Relaxed crystal structures

Mn2Fe5O12 (R3), relaxed in r2SCAN+U:
{"group": "R3", "cell": {"a": 4.932, "c": 26.741}, "sites": [["Fe", "3a", 0, 0, 0], ["Fe", "3a", 0, 0, 0.1535], ["Fe", "3a", 0, 0, 0.8495], ["Fe", "3a", 0, 0, 0.2614], ["Fe", "3a", 0, 0, 0.5845], ["Mn", "3a", 0, 0, 0.7438], ["Mn", "3a", 0, 0, 0.4156], ["O", "9b", 0.3441, -0.0081, 0.045], ["O", "9b", 0.6461, 0.0162, 0.1224], ["O", "9b", 0.296, 0.9846, 0.2086], ["O", "9b", 0.6594, 1.0004, 0.2912]]}

Mn2FeO6 (P21/c), relaxed in r2SCAN+U:
{"group": "P2_1/c", "cell": {"a": 7.268, "b": 4.466, "c": 5.284, "beta": 95.33}, "sites": [["Mn", "4e", 0.3351, 0.0019, 0.3267], ["Fe", "2a", 0, 0, 0], ["O", "4e", 0.105, 0.6827, 0.7863], ["O", "4e", 0.2343, 0.1951, 0.0295], ["O", "4e", 0.4336, 0.6935, 0.128]]}
